Relaxed structures: Cmcm Ta3N5(110) on P4/nmm WO3(001)

1 cell of Ta3N5(110) on 2 of WO3(001), with [1-10] along [100]; the film is strained by +3.2% and −3.1% in the plane and +0.5% along its normal. The learned potential PET-MAD placed the film on the substrate, for up to three pairs of terminations. DFT then relaxed up to 6 Å on each side of the interface, with the rest of the substrate held and the rest of the film rigid, and the same atoms of each slab alone.

The strained slab of Cmcm Ta3N5(110) alone (70 N and 42 Ta atoms), relaxed in r2SCAN+rVV10:
112
Lattice="5.3025 0 0 0 10.6049 0 0 0 38.4" pbc="T T F"
N 4.664 0.699 7.161
N 4.663 4.401 7.162
N 3.989 7.852 7.508
Ta 3.863 2.55 7.68
Ta 3.348 5.866 7.85
Ta 3.348 9.84 7.848
N 2.337 1.208 8.059
N 2.337 3.891 8.06
N 1.45 6.432 8.357
N 1.45 9.272 8.356
Ta 0.725 0.515 8.687
Ta 0.726 4.585 8.688
Ta 0.16 7.852 8.937
N 4.972 2.549 9.198
N 4.28 5.972 9.445
N 4.28 9.734 9.444
N 0.836 0.696 10.771
N 0.836 4.402 10.769
N 0.163 7.854 11.024
Ta 5.097 2.55 11.216
Ta 4.517 5.811 11.444
Ta 4.52 9.893 11.441
N 3.716 1.154 11.78
N 3.715 3.947 11.779
N 2.825 6.447 12.115
N 2.825 9.26 12.114
Ta 2.009 0.542 12.422
Ta 2.005 4.555 12.422
Ta 1.442 7.854 12.636
N 1.085 2.551 12.769
N 0.402 6.001 13.03
N 0.398 9.703 13.029
N 2.146 0.699 14.437
N 2.152 4.399 14.434
N 1.462 7.854 14.697
Ta 1.105 2.551 14.832
Ta 0.538 5.842 15.047
Ta 0.543 9.861 15.041
N 5.035 1.147 15.378
N 5.038 3.956 15.382
N 4.141 6.449 15.727
N 4.143 9.259 15.726
Ta 3.337 0.542 16.064
Ta 3.333 4.555 16.064
Ta 2.77 7.854 16.278
N 2.413 2.551 16.411
N 1.73 6.001 16.672
N 1.726 9.703 16.672
N 3.474 0.699 18.079
N 3.48 4.399 18.076
N 2.79 7.854 18.339
Ta 2.433 2.551 18.474
Ta 1.865 5.842 18.689
Ta 1.871 9.861 18.684
N 1.06 1.147 19.02
N 1.063 3.956 19.024
N 0.166 6.449 19.369
N 0.168 9.259 19.368
Ta 4.664 0.542 19.706
Ta 4.66 4.555 19.706
Ta 4.098 7.854 19.92
N 3.741 2.551 20.053
N 3.057 6.001 20.314
N 3.054 9.703 20.314
N 4.801 0.699 21.721
N 4.808 4.399 21.718
N 4.118 7.854 21.981
Ta 3.761 2.551 22.116
Ta 3.193 5.842 22.331
Ta 3.198 9.861 22.326
N 2.388 1.147 22.662
N 2.391 3.956 22.667
N 1.494 6.449 23.011
N 1.496 9.259 23.011
Ta 0.69 0.542 23.349
Ta 0.685 4.555 23.349
Ta 0.123 7.854 23.563
N 5.068 2.551 23.696
N 4.385 6.001 23.956
N 4.381 9.703 23.956
N 0.827 0.699 25.363
N 0.833 4.399 25.361
N 0.143 7.854 25.624
Ta 5.088 2.551 25.759
Ta 4.521 5.842 25.973
Ta 4.526 9.861 25.968
N 3.716 1.147 26.305
N 3.718 3.956 26.309
N 2.813 6.456 26.592
N 2.814 9.25 26.59
Ta 2.008 0.517 26.954
Ta 2.004 4.573 26.955
Ta 1.433 7.851 27.168
N 1.072 2.554 27.358
N 0.411 5.996 27.612
N 0.409 9.71 27.613
N 2.267 0.688 28.945
N 2.265 4.413 28.948
N 1.567 7.854 29.197
Ta 1.083 2.55 29.462
Ta 0.533 5.831 29.717
Ta 0.533 9.873 29.714
N 5.101 1.135 30.026
N 5.102 3.966 30.035
N 4.228 6.513 30.366
N 4.231 9.19 30.37
Ta 3.196 0.576 30.541
Ta 3.195 4.53 30.543
Ta 2.713 7.854 30.697
N 2.585 2.549 30.916
N 1.895 5.999 31.223
N 1.9 9.709 31.219
